Relaxed structures: P42/nmc HfO2(101) on R-3m KErS2(0001)

4 cells of HfO2(101) on 6 of KErS2(0001), with [1-1-1] along [1-100]; the film is strained by −3.3% and −4.7% in the plane and +8.5% along its normal. The learned potential PET-MAD placed the film on the substrate, for up to three pairs of terminations. DFT then relaxed up to 6 Å on each side of the interface, with the rest of the substrate held and the rest of the film rigid, and the same atoms of each slab alone.

The interface (18 Er, 56 Hf, 18 K, 112 O and 36 S atoms), relaxed in r2SCAN+rVV10:
240
Lattice="-5.9693 -3.4464 0 5.9693 -10.3391 0 0 0 60.48" pbc="T T F"
K 1.967 -10.354 7.751
K -0.023 -6.907 7.751
K -2.013 -3.461 7.751
S 0.001 -11.486 9.642
S -1.989 -8.04 9.642
S 1.986 -8.043 9.609
S -3.979 -4.593 9.642
S -0.004 -4.596 9.609
S -1.993 -1.15 9.609
Er -0.019 -9.201 11.144
Er 3.993 -9.185 11.106
Er -2.009 -5.755 11.144
Er 2.003 -5.739 11.106
Er -3.999 -2.308 11.144
Er 0.013 -2.292 11.106
S 2.003 -10.33 12.632
S 0.013 -6.884 12.632
S 3.966 -6.9 12.634
S 1.976 -3.453 12.634
S -1.977 -3.437 12.632
S -0.014 -0.007 12.634
K 0 -11.488 14.771
K -1.99 -8.042 14.771
K 1.99 -8.042 14.771
K -3.979 -4.595 14.771
K 0 -4.595 14.771
K -1.99 -1.149 14.771
S 0 -9.19 16.935
S 3.979 -9.19 16.935
S -1.99 -5.744 16.935
S 1.99 -5.744 16.935
S -3.979 -2.298 16.935
S 0 -2.298 16.935
Er 1.99 -10.339 18.404
Er 0 -6.893 18.404
Er 3.98 -6.893 18.404
Er -1.99 -3.446 18.404
Er 1.99 -3.446 18.404
Er 0 0 18.404
S 0 -11.488 19.872
S -1.99 -8.042 19.872
S 1.99 -8.042 19.872
S -3.979 -4.595 19.872
S 0 -4.595 19.872
S -1.99 -1.149 19.872
K 0 -9.19 22.037
K 3.979 -9.19 22.037
K -1.99 -5.744 22.037
K 1.99 -5.744 22.037
K -3.979 -2.298 22.037
K 0 -2.298 22.037
S 1.977 -10.344 24.208
S -0.014 -6.904 24.238
S 3.975 -6.887 24.221
S -1.988 -3.459 24.202
S 1.999 -3.464 24.214
S -5.959 -3.44 24.188
Er -0.016 -11.512 25.691
Er -2.021 -8.064 25.711
Er 2.004 -8.044 25.69
Er -3.995 -4.599 25.678
Er 0.014 -4.588 25.686
Er -1.969 -1.141 25.657
S 3.988 -9.2 27.132
S 0.023 -2.284 27.11
S -0.006 -9.219 27.152
S 1.976 -5.759 27.224
S -2.025 -5.731 27.153
S -3.964 -2.311 27.153
K 2.016 -10.357 28.98
K -0.174 -6.955 29.003
K -1.847 -3.381 29.028
O -1.865 -8.321 31.347
O -1.901 -4.912 31.446
O 4.006 -8.389 31.518
O 0.726 -6.616 31.599
O 0.731 -3.177 31.626
O -1.988 -1.526 31.616
O 0.76 -10.05 31.761
O -5.204 -3.187 31.795
Hf 2.909 -6.577 32.031
Hf -3.058 -6.597 32.05
Hf -0.138 -11.794 32.539
Hf -0.046 -4.898 32.527
Hf -3.142 -3.168 32.547
Hf -0.108 -1.487 32.52
Hf 2.817 -9.993 32.578
Hf -0.11 -8.314 32.551
O 2.096 -4.899 32.936
O 2.017 -8.19 33.061
O -3.89 -5.021 33.069
O 1.983 -11.772 33.167
O -1.415 -10.019 33.331
O -1.373 -6.646 33.335
O 4.684 -10.06 33.418
O -1.253 -3.243 33.409
O 0.085 -4.954 34.643
O -0.017 -11.744 34.653
O 0.019 -8.359 34.651
O 0.047 -1.455 34.654
O 2.544 -10.021 34.879
O -3.417 -3.186 34.887
O -3.389 -6.643 35.114
O 2.58 -6.614 35.12
Hf -1.282 -10.064 35.413
Hf -1.265 -6.629 35.407
Hf -1.219 -3.173 35.445
Hf 4.742 -10.058 35.46
Hf 1.777 -11.77 35.769
Hf 1.78 -8.32 35.827
Hf -4.154 -4.915 35.795
Hf 1.81 -4.909 35.844
O 3.933 -8.373 36.238
O -2.015 -4.872 36.2
O -2.074 -1.445 36.168
O -1.985 -8.345 36.254
O 0.52 -10.083 36.583
O 0.476 -6.641 36.607
O 0.488 -3.162 36.603
O -5.439 -3.149 36.576
O 1.883 -11.788 37.897
O 1.883 -8.341 37.897
O -4.086 -4.895 37.897
O 1.883 -4.895 37.897
O -1.549 -10.071 38.244
O 4.421 -10.071 38.244
O -1.549 -6.625 38.244
O -1.549 -3.178 38.244
Hf 0.596 -10.066 38.672
Hf 0.596 -6.62 38.672
Hf -5.373 -3.174 38.672
Hf 0.596 -3.174 38.672
Hf -2.298 -8.347 39.023
Hf 3.671 -8.347 39.023
Hf -2.298 -4.901 39.023
Hf -2.298 -1.455 39.023
O -0.155 -11.789 39.45
O -0.155 -8.342 39.45
O -0.155 -4.896 39.45
O -0.155 -1.45 39.45
O 2.383 -10.072 39.798
O -3.586 -6.625 39.798
O 2.383 -6.625 39.798
O -3.586 -3.179 39.798
O -2.154 -8.341 41.078
O 3.815 -8.341 41.078
O -2.154 -4.895 41.078
O -2.154 -1.448 41.078
O 0.383 -13.518 41.425
O 0.384 -10.071 41.425
O 0.384 -6.625 41.425
O 0.383 -3.178 41.425
Hf 2.528 -10.066 41.853
Hf -3.441 -6.62 41.853
Hf 2.528 -6.62 41.853
Hf -3.441 -3.174 41.853
Hf -0.366 -11.794 42.205
Hf -0.366 -8.347 42.205
Hf -0.366 -4.901 42.205
Hf -0.366 -1.455 42.205
O 1.777 -11.789 42.632
O 1.777 -8.342 42.632
O -4.192 -4.896 42.632
O 1.777 -4.896 42.632
O -1.654 -10.072 42.979
O 4.315 -10.072 42.979
O -1.654 -6.625 42.979
O -1.654 -3.179 42.979
O -0.222 -11.788 44.259
O -0.222 -8.341 44.259
O -0.222 -4.895 44.259
O -0.222 -1.448 44.259
O 2.316 -10.071 44.606
O -3.654 -6.625 44.606
O 2.316 -6.625 44.606
O -3.654 -3.178 44.606
Hf -1.509 -10.066 45.034
Hf 4.46 -10.066 45.034
Hf -1.509 -6.62 45.034
Hf -1.509 -3.174 45.034
Hf 1.566 -11.794 45.386
Hf 1.566 -8.347 45.386
Hf -4.404 -4.901 45.386
Hf 1.566 -4.901 45.386
O -2.26 -8.342 45.813
O 3.709 -8.342 45.813
O -2.26 -4.896 45.813
O -2.26 -1.45 45.813
O 0.278 -13.518 46.161
O 0.278 -10.072 46.161
O 0.278 -6.625 46.161
O 0.278 -3.179 46.161
O 1.67 -11.793 47.465
O 1.67 -8.347 47.465
O -4.299 -4.901 47.465
O 1.67 -4.901 47.465
O -1.835 -10.069 47.859
O 4.135 -10.069 47.859
O -1.835 -6.622 47.859
O -1.835 -3.176 47.859
Hf 0.338 -13.515 48.236
Hf 0.338 -10.068 48.236
Hf 0.338 -6.622 48.236
Hf 0.338 -3.175 48.236
Hf 3.393 -11.792 48.663
Hf -2.577 -8.346 48.663
Hf 3.393 -8.346 48.663
Hf -2.577 -4.899 48.663
O -0.423 -11.791 49.003
O -0.423 -8.345 49.003
O -0.423 -4.899 49.003
O -0.423 -1.452 49.003
O 2.068 -10.069 49.457
O -3.901 -6.623 49.457
O 2.068 -6.623 49.457
O -3.901 -3.176 49.457
O -2.499 -8.345 50.733
O 3.471 -8.345 50.733
O -2.499 -4.899 50.733
O -2.499 -1.453 50.733
O 0.017 -13.514 51.094
O 0.017 -10.067 51.094
O 0.017 -6.621 51.094
O 0.017 -3.175 51.094
Hf 2.172 -10.069 51.558
Hf -3.797 -6.622 51.558
Hf 2.172 -6.622 51.558
Hf -3.797 -3.176 51.558
Hf -0.81 -11.786 51.905
Hf -0.81 -8.339 51.905
Hf -0.81 -4.893 51.905
Hf -0.81 -1.447 51.905
O 1.357 -11.79 52.411
O 1.357 -8.344 52.411
O -4.612 -4.897 52.411
O 1.357 -4.897 52.411
O -1.967 -10.071 52.684
O 4.003 -10.071 52.684
O -1.967 -6.625 52.684
O -1.967 -3.178 52.684

The strained slab of P42/nmc HfO2(101) alone (56 Hf and 112 O atoms), relaxed in r2SCAN+rVV10:
168
Lattice="-5.9693 -3.4464 0 5.9693 -10.3391 0 0 0 34.56" pbc="T T F"
O -1.907 -8.356 6.658
O 4.071 -8.331 6.657
O -1.924 -4.898 6.75
O -1.91 -1.45 6.742
O 0.759 -10.059 6.882
O 0.772 -6.615 6.926
O 0.774 -3.185 6.879
O -5.187 -3.185 7.028
Hf 2.93 -10.063 7.387
Hf -3.032 -6.629 7.388
Hf 2.904 -6.61 7.495
Hf -0.078 -11.769 7.776
Hf -0.05 -8.348 7.772
Hf -0.058 -4.893 7.771
Hf -3.128 -3.192 7.774
Hf -0.086 -1.481 7.773
O 2.055 -11.705 8.297
O 2.086 -8.358 8.253
O -3.904 -5 8.336
O 2.097 -4.879 8.28
O -1.314 -10.063 8.596
O 4.593 -10.033 8.61
O -1.346 -6.654 8.602
O -1.241 -3.183 8.626
O 0.042 -11.8 9.882
O 0.066 -8.343 9.879
O 0.065 -4.934 9.883
O 0.037 -1.411 9.886
O -3.414 -3.167 10.093
O 2.579 -6.631 10.264
O 2.577 -10.062 10.351
O -3.386 -6.633 10.365
Hf -1.242 -10.074 10.67
Hf 4.708 -10.067 10.668
Hf -1.254 -6.626 10.665
Hf -1.21 -3.171 10.683
Hf -4.162 -4.895 11.043
Hf 1.797 -11.786 11.056
Hf 1.808 -8.34 11.073
Hf 1.818 -4.919 11.065
O -2.025 -4.861 11.438
O -1.99 -8.363 11.469
O 3.972 -8.336 11.48
O -2.031 -1.488 11.452
O 0.49 -10.082 11.843
O 0.491 -6.623 11.848
O -5.447 -3.174 11.832
O 0.495 -3.161 11.838
O 1.882 -11.79 13.145
O 1.882 -8.343 13.145
O -4.088 -4.897 13.145
O 1.882 -4.897 13.145
O -1.55 -10.073 13.492
O 4.419 -10.073 13.492
O -1.55 -6.627 13.492
O -1.55 -3.18 13.492
Hf 0.595 -10.068 13.919
Hf 0.595 -6.622 13.919
Hf -5.375 -3.175 13.919
Hf 0.595 -3.175 13.919
Hf -2.3 -8.349 14.271
Hf 3.669 -8.349 14.271
Hf -2.3 -4.903 14.271
Hf -2.3 -1.456 14.271
O -0.157 -11.79 14.698
O -0.157 -8.344 14.698
O -0.157 -4.898 14.698
O -0.157 -1.451 14.698
O 2.382 -10.073 15.046
O -3.588 -6.627 15.046
O 2.382 -6.627 15.046
O -3.588 -3.181 15.046
O -2.156 -8.343 16.326
O 3.814 -8.343 16.326
O -2.156 -4.897 16.326
O -2.156 -1.45 16.326
O 0.382 -13.519 16.673
O 0.382 -10.073 16.673
O 0.382 -6.627 16.673
O 0.382 -3.18 16.673
Hf 2.527 -10.068 17.1
Hf -3.442 -6.622 17.1
Hf 2.527 -6.622 17.1
Hf -3.443 -3.175 17.1
Hf -0.368 -11.796 17.453
Hf -0.368 -8.349 17.453
Hf -0.368 -4.903 17.453
Hf -0.368 -1.456 17.453
O 1.775 -11.791 17.879
O 1.775 -8.344 17.879
O -4.194 -4.898 17.879
O 1.775 -4.898 17.879
O -1.656 -10.074 18.227
O 4.314 -10.073 18.227
O -1.656 -6.627 18.227
O -1.656 -3.181 18.227
O -0.224 -11.79 19.507
O -0.224 -8.343 19.507
O -0.224 -4.897 19.507
O -0.224 -1.45 19.507
O 2.314 -10.073 19.854
O -3.655 -6.627 19.854
O 2.314 -6.627 19.854
O -3.655 -3.18 19.854
Hf -1.51 -10.068 20.282
Hf 4.459 -10.068 20.282
Hf -1.51 -6.622 20.282
Hf -1.51 -3.175 20.282
Hf 1.564 -11.796 20.634
Hf 1.564 -8.349 20.634
Hf -4.405 -4.903 20.634
Hf 1.564 -4.903 20.634
O -2.262 -8.344 21.061
O 3.708 -8.344 21.061
O -2.262 -4.898 21.061
O -2.262 -1.451 21.061
O 0.276 -13.52 21.408
O 0.276 -10.073 21.408
O 0.276 -6.627 21.408
O 0.277 -3.181 21.408
O 1.668 -11.795 22.713
O 1.669 -8.349 22.713
O -4.301 -4.902 22.713
O 1.668 -4.902 22.713
O -1.836 -10.07 23.107
O 4.133 -10.07 23.107
O -1.836 -6.624 23.107
O -1.836 -3.178 23.107
Hf 0.337 -13.516 23.484
Hf 0.337 -10.07 23.484
Hf 0.337 -6.624 23.484
Hf 0.337 -3.177 23.484
Hf 3.391 -11.794 23.911
Hf -2.578 -8.348 23.911
Hf 3.391 -8.348 23.911
Hf -2.578 -4.901 23.911
O -0.425 -11.793 24.251
O -0.425 -8.347 24.251
O -0.425 -4.9 24.251
O -0.425 -1.454 24.251
O 2.067 -10.071 24.704
O -3.903 -6.625 24.704
O 2.067 -6.625 24.704
O -3.903 -3.178 24.704
O -2.5 -8.347 25.981
O 3.469 -8.347 25.981
O -2.5 -4.901 25.981
O -2.5 -1.455 25.981
O 0.015 -13.515 26.342
O 0.016 -10.069 26.342
O 0.016 -6.623 26.342
O 0.015 -3.176 26.342
Hf 2.171 -10.07 26.806
Hf -3.799 -6.624 26.806
Hf 2.171 -6.624 26.806
Hf -3.799 -3.178 26.806
Hf -0.812 -11.788 27.152
Hf -0.812 -8.341 27.152
Hf -0.812 -4.895 27.152
Hf -0.812 -1.449 27.152
O 1.355 -11.792 27.659
O 1.355 -8.345 27.659
O -4.614 -4.899 27.659
O 1.355 -4.899 27.659
O -1.968 -10.073 27.932
O 4.001 -10.073 27.932
O -1.968 -6.626 27.932
O -1.968 -3.18 27.932
